Relaxed structures from a DFT study of an O vacancy near the interface of amorphous HfO2 on amorphous InGaZnO4

They can include metastable forms and reference structures, such as a clean host or a free molecule. Learned potentials proposed many of the starting structures, and made any amorphous part.

A periodic cell (Ga20Hf40In20O159Zn20), relaxed in r2SCAN:
259
Lattice="11 0 0 0 11 0 0 0 26.3517" pbc="T T T"
O 7.91 1.101 0.049
O 6.066 8.435 0.135
In 1.737 9.365 0.255
O 5.23 0.144 0.438
O 4.403 5.727 0.427
Ga 0.869 4.406 0.7
O 3.455 8.308 0.654
O 10.362 5.623 0.842
In 9.579 2.19 0.899
Zn 5.251 2.086 0.982
O 0.22 7.995 1.16
O 7.644 9.842 1.537
Zn 6.956 7.5 1.621
O 7.171 5.453 1.697
In 1.894 1.133 1.847
In 4.91 9.615 1.79
In 9.706 9.588 1.89
O 0.768 10.346 1.877
O 0.737 2.901 1.954
O 1.838 5.443 1.988
Zn 7.297 0.673 2.052
In 3.649 6.653 2.148
O 3.66 2.279 2.152
Ga 9.005 5.556 2.194
O 8.77 7.482 2.296
O 6.607 2.477 2.355
O 9.232 3.72 2.622
Ga 0.692 6.864 2.551
O 9.276 0.926 2.671
O 3.266 10.6 2.669
O 5.324 7.797 2.826
Zn 2.972 3.874 2.906
Zn 6.201 4.255 2.966
O 2.051 7.921 3.156
O 5.875 10.911 3.371
O 4.515 5.011 3.521
Ga 1.806 9.749 3.532
Zn 4.295 1.053 3.646
O 10.466 5.983 3.637
Zn 8.224 2.458 3.846
In 0.087 3.881 3.769
O 10.236 9.311 3.959
O 1.246 0.696 4.083
O 7.603 6.014 4.546
In 9.075 7.608 4.529
In 10.259 0.344 4.642
O 1.964 4.032 4.57
In 5.683 7.195 4.799
Ga 6.887 10.387 4.783
O 6.818 3.28 4.985
O 7.245 8.646 4.984
O 8.249 0.637 5.243
O 10.156 2.645 5.152
O 3.51 6.836 5.183
O 3.804 1.902 5.314
O 2.528 9.741 5.263
In 3.595 4.793 5.598
Ga 7.228 4.818 5.883
Zn 5.509 2.172 6.026
In 2.126 0.73 6.058
O 6.03 0.137 6.248
Ga 2.994 8.246 6.168
O 5.587 5.571 6.331
O 9.887 7.447 6.488
O 0.086 10.742 6.615
O 4.825 8.498 6.71
Ga 10.624 3.01 6.887
Ga 7.802 0.924 7.084
Zn 10.973 8.875 7.268
O 0.005 4.752 7.376
O 8.286 4.82 7.39
Ga 4.984 10.187 7.4
O 1.118 2.077 7.502
O 3.266 4.374 7.608
Ga 9.65 6.057 7.626
O 6.524 2.202 7.681
Zn 5.487 6.948 7.739
O 1.942 8.303 7.691
O 3.325 10.935 7.74
O 9.256 2.132 7.811
O 8.539 10.575 8.101
Zn 1.586 4.931 8.343
In 10.449 0.426 8.605
O 7.149 7.22 8.682
In 7.773 3.403 8.93
Ga 2.405 9.709 8.871
O 5.855 10.358 8.972
Zn 2.2 1.897 9.086
O 4.367 6.389 9.198
Ga 4.217 4.445 9.261
In 7.584 9.135 9.255
Zn 5.493 1.271 9.387
O 10.106 6.525 9.366
O 1.372 0.053 9.609
O 3.977 2.556 9.569
Ga 10.785 8.355 9.745
O 6.045 4.473 9.951
O 3.572 8.89 10.039
O 2.337 5.174 10.12
O 7.059 1.939 10.318
In 6.259 6.57 10.543
Ga 3.042 7.064 10.457
O 9.942 1.095 10.564
O 9.236 9.078 10.65
O 8.796 3.942 10.706
Ga 9.562 5.625 10.865
O 1.273 7.797 10.882
O 1.578 2.397 10.978
O 6.444 8.696 11.081
O 4.962 0.491 11.218
Ga 4.844 9.669 11.175
In 8.144 0.56 11.382
Zn 0.612 0.587 11.5
In 3.581 1.862 11.707
Zn 6.803 3.397 11.685
Ga 1.696 4.165 11.652
O 8.111 6.412 11.658
O 4.438 6.694 11.771
O 10.976 4.961 11.85
O 3.542 3.889 12.144
In 9.752 3.08 12.463
In 8.55 8.419 12.544
O 0.403 9.947 12.559
Ga 1.02 8.233 12.767
O 7.858 2.107 12.918
Ga 4.438 5.266 12.88
O 4.243 9.316 12.89
O 6.16 4.544 13.115
O 7.866 10.439 13.053
O 10.386 7.385 13.229
O 10.835 1.534 13.25
O 2.728 0.971 13.366
O 1.994 6.706 13.388
O 1.284 3.882 13.581
Zn 7.755 5.757 13.693
Zn 5.626 8.347 13.666
O 7.275 7.608 13.927
O 9.406 4.541 13.962
Zn 10.44 10.667 13.999
Hf 0.24 5.662 14.082
Zn 3.237 10.257 14.21
Hf 1.485 2.091 14.478
Hf 7.44 0.913 14.641
O 4.253 5.548 14.698
O 1.82 8.843 14.778
O 5.668 2.248 15.073
Hf 2.964 7.169 15.252
O 9.054 10.865 15.332
Hf 5.639 4.229 15.392
O 4.711 8.214 15.421
O 0.73 0.303 15.543
O 7.345 5.139 15.618
O 8.478 2.324 15.716
O 1.649 5.664 15.78
O 6.117 10.812 15.76
O 2.929 2.633 15.852
O 0.155 2.784 15.93
O 10.207 5.991 15.853
O 3.377 10.724 16.103
Hf 9.179 4.254 16.171
Hf 4.541 1.261 16.538
Hf 10.043 1.157 16.566
Hf 1.31 9.702 16.744
Hf 5.853 9.051 16.854
O 7.514 8.019 16.958
O 10.789 8.239 17.132
O 2.392 7.827 17.154
O 5.39 4.3 17.334
Hf 0.588 6.391 17.41
Hf 1.777 3.346 17.477
O 10.881 4.337 17.633
O 10.477 10.593 17.819
O 8.307 4.639 17.939
O 5.869 1.484 18.048
O 5.097 7.426 17.979
Hf 6.75 6.122 18.172
Hf 9.045 8.749 18.158
O 9.344 1.984 18.286
O 3.479 2.281 18.271
O 2.248 10.251 18.377
O 2.105 5.151 18.533
O 1.034 1.966 18.64
O 5.097 9.948 18.571
O 7.946 10.393 18.556
Hf 3.542 8.51 19.04
Hf 5.224 3.229 19.155
O 8.117 7.194 19.229
Hf 9.824 3.793 19.292
O 10.596 6.148 19.305
Hf 9.68 0.431 19.637
Hf 2.565 0.848 19.689
O 5.846 5.301 19.715
O 1.679 7.791 19.72
Hf 6.32 0.274 19.765
O 9.989 8.95 19.983
O 6.853 2.527 20.169
O 4.569 1.295 20.381
Hf 1.391 5.783 20.36
O 8.639 4.798 20.525
O 0.516 0.187 20.613
O 3 9.949 20.639
O 9.695 2.22 20.748
O 0.427 4.047 20.699
O 4.273 7.622 20.685
O 4.157 3.852 20.78
O 8.125 0.181 20.922
Hf 9.273 6.706 20.921
Hf 0.8 9.144 21.061
O 2.272 2.016 21.377
O 5.998 9.951 21.466
Hf 4.683 5.738 21.591
Hf 7.546 3.572 21.739
O 0.172 7.035 21.753
Hf 0.381 2.265 21.866
O 7.932 7.859 21.873
O 2.553 5.942 21.979
Hf 4.131 2.362 22.313
O 6.526 5.235 22.285
Hf 4.195 9.253 22.267
Hf 7.913 9.806 22.41
O 2.089 8.706 22.623
O 10.099 9.569 22.582
O 4.033 0.263 22.84
O 8.968 5.657 22.849
O 6.167 2.455 22.87
O 5.1 7.413 23.099
O 4.165 4.322 23.2
O 8.73 2.919 23.253
O 0.614 0.848 23.448
Hf 1.546 6.971 23.447
O 0.421 3.436 23.502
Hf 7.268 6.752 23.563
O 8.54 0.137 24.019
O 7.255 8.791 24.13
O 3.276 2.17 24.296
Hf 9.697 4.461 24.35
Hf 10.422 10.443 24.383
O 6.148 0.339 24.542
O 3.998 9.307 24.507
Hf 7.325 2.033 24.572
O 0.111 6.053 24.605
O 2.976 6.366 24.7
Hf 4.148 0.284 24.864
O 5.913 5.872 24.886
O 0.63 8.661 24.91
Hf 1.21 2.106 24.984
Hf 4.004 4.375 25.163
O 8.511 6.402 25.242
Hf 4.605 7.452 25.298
O 8.233 3.661 25.594
O 5.581 3.098 25.703
Hf 7.292 10.066 25.792
O 10.827 0.836 25.93
O 10.749 3.371 25.903
Hf 10.172 7.31 25.88
O 9.317 9.289 25.92
O 2.255 3.743 26
O 2.398 0.426 26.094
Zn 6.83 4.842 26.259

A periodic cell (Ga20Hf40In20O159Zn20, charge +2), relaxed in r2SCAN:
259
Lattice="11 0 0 0 11 0 0 0 26.3517" pbc="T T T"
O 7.922 1.082 0.068
O 6.058 8.444 0.105
In 1.705 9.379 0.241
O 4.387 5.734 0.426
O 5.204 0.133 0.504
Ga 0.86 4.355 0.721
O 3.426 8.326 0.658
In 9.603 2.122 0.918
O 10.395 5.63 0.868
Zn 5.219 2.065 0.995
O 0.191 7.997 1.158
O 7.652 9.803 1.545
O 7.187 5.45 1.627
Zn 6.95 7.499 1.57
In 4.858 9.596 1.831
In 1.91 1.072 1.93
In 9.697 9.537 1.905
O 0.751 10.319 1.913
O 0.726 2.833 1.983
O 1.828 5.375 2.018
Zn 7.253 0.619 2.074
In 3.598 6.651 2.116
O 3.663 2.215 2.244
Ga 9 5.519 2.178
O 8.74 7.447 2.338
O 6.575 2.445 2.401
Ga 0.641 6.798 2.513
O 9.227 3.688 2.605
O 9.226 0.917 2.724
Zn 6.156 4.263 2.777
O 5.31 7.748 2.78
Zn 2.98 3.861 2.912
O 3.232 10.494 2.865
O 2.008 7.834 3.161
O 5.867 10.867 3.445
O 4.558 4.971 3.524
O 10.44 5.934 3.65
Ga 1.687 9.636 3.594
Zn 4.275 0.998 3.731
Zn 8.153 2.477 3.79
In 0.08 3.845 3.784
O 10.252 9.259 3.996
O 1.222 0.591 4.16
O 7.572 5.873 4.548
In 9 7.549 4.519
In 10.183 0.35 4.63
O 1.976 3.955 4.59
In 5.667 6.969 4.689
Ga 6.806 10.267 4.883
O 7.134 8.507 5.03
O 10.17 2.626 5.197
O 6.906 3.093 5.158
O 3.587 6.71 5.165
O 8.194 0.482 5.315
O 3.745 1.779 5.441
O 2.069 9.406 5.479
In 3.587 4.667 5.653
Ga 7.241 4.705 5.933
Zn 5.491 2.07 6.042
In 2.022 0.605 6.128
Ga 2.951 7.983 6.264
O 5.97 0.016 6.389
O 5.569 5.395 6.406
O 9.828 7.494 6.467
Zn 0.304 8.769 6.564
O 10.969 10.7 6.59
Ga 10.575 3.076 6.932
O 4.685 8.425 6.856
Ga 7.773 0.925 7.091
O 8.301 4.857 7.446
O 0.021 4.776 7.461
O 1.673 7.51 7.506
Ga 4.874 10.094 7.535
O 0.971 1.95 7.609
Ga 9.69 6.107 7.624
O 3.092 4.324 7.707
Zn 5.582 6.89 7.699
O 6.475 2.169 7.752
O 9.172 2.163 7.793
O 3.179 10.824 7.778
Zn 1.643 5.676 8.156
O 8.466 10.643 8.227
In 10.43 0.455 8.507
O 7.2 7.216 8.686
Zn 2.192 2.745 8.813
In 7.744 3.4 8.973
Zn 5.417 1.33 9.249
O 4.474 6.352 9.206
O 5.729 10.381 9.156
Ga 4.269 4.516 9.285
O 10.27 6.721 9.343
In 7.613 9.121 9.265
O 0.758 9.911 9.27
Ga 2.571 10.1 9.386
O 4.02 2.662 9.568
O 3.644 8.701 9.906
O 6.117 4.474 10.02
O 2.317 5.294 10.101
Ga 10.976 8.411 10.102
O 10.039 1.097 10.458
O 6.844 1.854 10.461
Ga 3.091 7.019 10.519
O 3.58 0.133 10.591
O 8.909 3.95 10.623
In 6.316 6.584 10.585
O 9.325 9.069 10.598
O 1.51 2.525 10.789
Ga 9.621 5.676 10.758
Ga 4.872 9.678 10.979
O 1.409 7.84 11.098
O 6.506 8.722 11.053
In 8.266 0.648 11.35
Zn 0.575 0.78 11.611
In 3.437 1.933 11.565
Ga 1.664 4.273 11.619
O 8.203 6.445 11.621
Zn 6.706 3.393 11.748
O 4.488 6.765 11.82
O 10.977 5.09 11.858
O 3.537 3.964 12.074
In 9.725 3.25 12.524
In 8.663 8.435 12.533
O 0.386 10.039 12.51
O 4.681 9.867 12.814
O 7.87 2.167 12.903
Ga 4.421 5.314 12.915
Ga 1.121 8.366 12.959
O 8.103 10.494 13.011
O 6.161 4.608 13.136
O 10.772 1.638 13.235
O 2.701 1.096 13.289
O 10.479 7.504 13.335
O 1.266 3.912 13.546
O 2.082 6.72 13.45
Zn 5.765 8.64 13.739
Zn 7.755 5.838 13.75
O 7.329 7.689 13.872
Zn 10.297 10.745 13.925
O 9.417 4.664 13.999
Hf 0.311 5.736 14.129
Zn 3.364 10.397 14.139
Hf 1.475 2.138 14.513
O 1.976 8.937 14.649
Hf 7.419 0.985 14.651
O 4.288 5.573 14.739
O 5.651 2.28 15.076
Hf 3.087 7.226 15.276
Hf 5.674 4.259 15.418
O 4.795 8.331 15.406
O 8.98 10.905 15.362
O 0.662 0.345 15.481
O 8.446 2.387 15.704
O 7.37 5.183 15.651
O 6.085 10.845 15.719
O 1.701 5.727 15.807
O 2.906 2.683 15.86
O 0.111 2.844 15.917
O 10.257 6.029 15.895
O 3.281 10.838 16.038
Hf 9.226 4.305 16.195
Hf 9.998 1.197 16.55
Hf 4.539 1.28 16.553
Hf 1.342 9.783 16.695
O 7.583 7.844 16.904
Hf 6.041 9.122 16.969
O 2.446 7.917 17.117
O 10.846 8.289 17.079
O 5.408 4.346 17.347
Hf 0.643 6.451 17.431
Hf 1.79 3.378 17.511
O 10.913 4.365 17.672
O 10.408 10.62 17.772
O 5.911 1.542 18.026
O 8.338 4.632 17.957
O 5.177 7.519 17.99
Hf 6.803 6.13 18.142
Hf 9.052 8.707 18.107
O 9.322 1.961 18.296
O 3.494 2.301 18.274
O 7.598 10.117 18.271
O 2.183 10.305 18.364
O 2.147 5.178 18.548
O 4.96 10.073 18.502
O 1.02 1.986 18.659
Hf 3.563 8.549 19.014
Hf 5.256 3.268 19.17
O 8.158 7.197 19.245
Hf 9.843 3.745 19.296
O 10.617 6.216 19.303
Hf 9.861 0.414 19.645
Hf 6.322 0.289 19.688
Hf 2.609 0.864 19.701
O 5.866 5.328 19.711
O 1.697 7.804 19.678
O 10.027 9.113 19.897
O 6.873 2.547 20.191
O 4.6 1.311 20.378
Hf 1.402 5.801 20.36
O 8.673 4.765 20.529
O 3.027 9.959 20.613
O 8.169 0.082 20.693
O 0.624 0.208 20.651
O 0.429 4.078 20.714
O 4.291 7.648 20.665
O 9.778 2.174 20.752
O 4.187 3.868 20.791
Hf 9.283 6.659 20.927
Hf 0.839 9.143 21.035
O 2.311 2.053 21.378
O 6.022 9.985 21.439
Hf 4.692 5.766 21.573
O 0.177 7.075 21.738
Hf 7.535 3.607 21.762
Hf 0.429 2.291 21.893
O 7.967 7.861 21.858
O 2.564 5.966 21.975
Hf 4.155 2.375 22.326
O 6.525 5.271 22.287
Hf 4.217 9.27 22.257
Hf 7.933 9.813 22.331
O 10.113 9.609 22.532
O 2.113 8.718 22.604
O 4.057 0.273 22.849
O 6.191 2.462 22.904
O 8.96 5.647 22.855
O 5.106 7.443 23.094
O 8.774 2.908 23.211
O 4.17 4.324 23.206
Hf 1.553 6.99 23.441
O 0.637 0.855 23.463
O 0.456 3.445 23.538
Hf 7.268 6.781 23.566
O 8.538 0.174 23.962
O 7.281 8.829 24.083
O 3.281 2.165 24.313
Hf 9.72 4.438 24.328
Hf 10.413 10.448 24.35
O 3.985 9.315 24.508
O 6.143 0.347 24.6
Hf 7.377 2.001 24.554
O 0.109 6.054 24.584
O 2.964 6.37 24.701
Hf 4.151 0.283 24.879
O 5.904 5.897 24.877
O 0.627 8.665 24.886
Hf 1.225 2.086 25.019
Hf 3.993 4.371 25.168
O 8.503 6.428 25.251
Hf 4.587 7.461 25.289
O 8.232 3.652 25.538
O 5.561 3.12 25.759
Hf 7.296 10.046 25.787
O 10.835 0.796 25.934
O 10.735 3.344 25.927
Hf 10.176 7.31 25.852
O 9.315 9.289 25.892
O 2.259 3.72 26.031
O 2.411 0.428 26.15
Zn 6.833 4.822 26.191

A periodic cell (Ga20Hf40In20O159Zn20, charge +1, net moment 1 μB), relaxed in r2SCAN:
259
Lattice="11 0 0 0 11 0 0 0 26.3517" pbc="T T T"
O 7.848 1.114 0.083
O 6.021 8.434 0.158
In 1.696 9.366 0.26
O 4.376 5.74 0.429
O 5.165 0.155 0.472
Ga 0.839 4.387 0.718
O 3.424 8.329 0.665
In 9.541 2.199 0.902
O 10.331 5.627 0.856
Zn 5.249 2.095 1.013
O 0.177 8.005 1.169
O 7.585 9.839 1.554
O 7.146 5.488 1.709
Zn 6.912 7.536 1.668
In 4.865 9.632 1.83
In 1.878 1.108 1.924
In 9.671 9.619 1.892
O 0.759 10.316 1.932
O 0.708 2.891 1.989
O 1.807 5.435 1.984
Zn 7.284 0.69 2.094
In 3.617 6.676 2.137
O 3.642 2.254 2.172
Ga 8.977 5.552 2.202
O 8.748 7.525 2.312
O 6.56 2.506 2.453
Ga 0.654 6.846 2.536
O 9.299 0.811 2.569
O 9.184 3.704 2.653
Zn 2.941 3.868 2.883
O 5.275 7.826 2.896
O 3.246 10.54 2.857
Zn 6.172 4.347 3.022
O 2.021 7.886 3.163
O 5.863 10.928 3.394
O 4.446 5.075 3.517
O 10.413 5.991 3.633
Ga 1.726 9.693 3.587
Zn 4.313 1.08 3.68
In 0.073 3.928 3.81
Zn 8.057 2.603 3.937
O 1.228 0.663 4.126
O 10.205 9.357 4.114
In 10.169 0.499 4.535
O 7.52 6.077 4.526
In 8.945 7.637 4.489
O 1.977 4.002 4.565
In 5.572 7.355 4.921
Ga 6.813 10.481 4.868
O 10.071 2.624 5.084
O 6.66 3.452 5.079
O 7.18 8.736 5.106
O 8.14 0.795 5.201
O 3.754 1.833 5.331
O 3.358 6.888 5.368
In 3.633 4.848 5.536
O 1.899 9.487 5.5
Ga 7.18 4.981 5.957
In 2.044 0.821 6.098
Zn 5.296 2.373 6.213
Zn 0.006 9.142 6.227
O 5.979 0.204 6.362
O 5.585 5.811 6.409
O 9.94 7.548 6.405
Ga 2.827 8.219 6.444
O 10.928 0.03 6.64
Ga 10.551 2.884 6.833
O 0.109 4.665 6.826
O 4.634 8.553 6.904
Ga 7.729 1.069 7.07
Ga 9.96 5.995 7.349
O 8.349 5.037 7.406
O 1.199 2.272 7.509
O 3.628 4.084 7.46
Ga 4.987 10.241 7.541
O 6.517 2.388 7.688
O 3.257 10.939 7.664
Zn 1.72 4.329 7.819
O 9.212 2.197 7.88
Zn 5.172 6.887 7.991
O 1.74 8.422 8.065
O 8.324 10.66 8.065
In 10.252 0.287 8.719
In 7.773 3.626 8.944
O 6.679 7.41 9.018
Ga 2.488 9.922 8.993
O 10.71 6.254 9.057
In 8.027 8.915 9.137
O 3.804 6.286 9.213
O 5.727 10.537 9.16
Zn 5.638 1.467 9.332
Zn 2.064 1.978 9.278
O 10.134 9.161 9.286
Ga 4.048 4.34 9.359
Ga 0.455 7.926 9.408
O 1.236 0.066 9.632
O 3.99 2.366 9.661
O 2.094 4.259 9.706
O 5.952 4.583 9.929
O 3.737 9.142 10.118
O 7.204 2.122 10.286
Ga 3.348 7.379 10.611
O 9.768 1.071 10.725
Ga 9.928 5.714 10.689
O 8.713 4.309 10.77
In 6.712 6.391 10.834
O 8.8 7.16 10.815
O 1.521 7.749 10.954
O 7.215 9.47 11.036
Ga 5.268 9.961 11.009
O 1.649 2.073 11.252
In 7.837 0.481 11.461
Ga 1.716 3.941 11.534
Zn 0.467 0.424 11.55
O 5.473 0.733 11.606
Zn 6.66 3.228 11.75
In 3.736 1.791 11.792
O 0.107 4.857 11.794
O 4.694 6.766 11.819
O 3.611 3.958 11.875
In 9.681 2.93 12.3
In 8.886 8.5 12.497
O 10.996 9.703 12.514
O 4.618 9.406 12.69
Ga 4.436 5.235 12.828
Ga 1.053 8.179 12.89
O 7.821 2.035 12.988
O 7.254 7.156 12.95
O 6.158 4.477 13.079
O 10.469 7.191 13.23
O 10.828 1.474 13.296
O 8.279 10.408 13.294
O 2.914 0.857 13.447
O 2.087 6.587 13.375
Zn 5.651 8.046 13.441
O 1.458 3.769 13.527
Zn 7.894 5.524 13.702
O 9.488 4.405 13.884
Hf 0.362 5.467 14.041
Zn 10.254 10.702 14.046
Zn 3.551 10.132 14.144
Hf 1.535 1.967 14.418
O 1.941 8.795 14.583
O 4.26 5.441 14.654
Hf 7.544 0.895 14.78
O 5.738 2.221 15.15
Hf 3.012 7.069 15.218
O 4.823 8.081 15.199
Hf 5.665 4.185 15.411
O 0.771 0.228 15.535
O 7.377 5.135 15.552
O 9.078 10.866 15.642
O 8.587 2.335 15.772
O 2.984 2.523 15.835
O 1.709 5.557 15.786
O 10.271 5.933 15.774
O 6.144 10.794 15.764
O 0.282 2.779 15.879
O 3.521 10.52 16.083
Hf 9.21 4.247 16.177
Hf 4.55 1.192 16.542
Hf 10.189 1.189 16.697
Hf 1.355 9.659 16.712
O 7.509 8.142 16.849
Hf 5.777 9.027 16.766
O 2.405 7.806 17.059
O 10.804 8.227 17.076
O 5.421 4.32 17.34
Hf 1.802 3.333 17.401
Hf 0.583 6.359 17.375
O 10.861 4.295 17.614
O 8.295 4.665 17.906
O 5.062 7.395 17.891
O 10.509 10.567 17.915
O 5.847 1.47 18.051
Hf 9.046 8.814 18.097
Hf 6.713 6.11 18.204
O 9.339 1.994 18.349
O 3.465 2.295 18.282
O 2.275 10.243 18.33
O 1.021 1.866 18.448
O 2.085 5.153 18.504
O 5.12 9.909 18.552
O 7.969 10.43 18.628
Hf 3.547 8.501 19.036
Hf 5.204 3.215 19.166
O 8.092 7.239 19.154
Hf 9.801 3.83 19.31
O 10.58 6.121 19.265
Hf 9.624 0.449 19.691
Hf 2.531 0.842 19.669
O 5.817 5.311 19.725
O 1.666 7.79 19.67
Hf 6.296 0.251 19.78
O 9.965 8.863 19.981
O 6.834 2.537 20.174
Hf 1.374 5.782 20.333
O 4.545 1.284 20.374
O 8.591 4.843 20.503
O 0.491 0.186 20.603
O 2.979 9.945 20.611
O 0.433 4.028 20.659
O 4.257 7.609 20.665
O 9.659 2.259 20.798
O 4.145 3.843 20.789
Hf 9.248 6.767 20.872
O 8.079 0.207 20.983
Hf 0.774 9.13 21.032
O 2.244 2.014 21.35
O 5.961 9.937 21.465
Hf 4.651 5.729 21.613
Hf 7.547 3.573 21.75
O 0.152 7.03 21.722
Hf 0.364 2.275 21.89
O 7.892 7.859 21.867
O 2.523 5.937 21.967
Hf 4.108 2.35 22.317
O 6.495 5.221 22.293
Hf 4.159 9.254 22.271
Hf 7.87 9.804 22.439
O 2.055 8.7 22.601
O 10.049 9.578 22.575
O 4.002 0.257 22.845
O 8.944 5.644 22.838
O 6.143 2.457 22.872
O 5.06 7.41 23.092
O 4.127 4.313 23.21
O 8.695 2.92 23.29
Hf 1.518 6.964 23.439
O 0.587 0.85 23.456
O 0.4 3.444 23.514
Hf 7.247 6.739 23.555
O 8.495 0.13 24.051
O 7.211 8.778 24.148
O 3.239 2.153 24.301
Hf 9.661 4.472 24.363
Hf 10.385 10.445 24.386
O 3.957 9.304 24.505
O 6.103 0.342 24.571
Hf 7.28 2.043 24.596
O 0.084 6.062 24.605
O 2.947 6.372 24.699
Hf 4.106 0.28 24.883
O 5.888 5.879 24.886
O 0.594 8.668 24.91
Hf 1.182 2.097 25.007
Hf 3.972 4.38 25.176
O 8.492 6.388 25.236
Hf 4.582 7.46 25.298
O 8.204 3.664 25.626
O 5.55 3.106 25.726
Hf 7.252 10.064 25.816
O 10.79 0.825 25.934
O 10.723 3.369 25.916
Hf 10.141 7.316 25.881
O 9.28 9.289 25.936
O 2.232 3.734 26.015
O 2.364 0.423 26.137
Zn 6.805 4.864 26.27
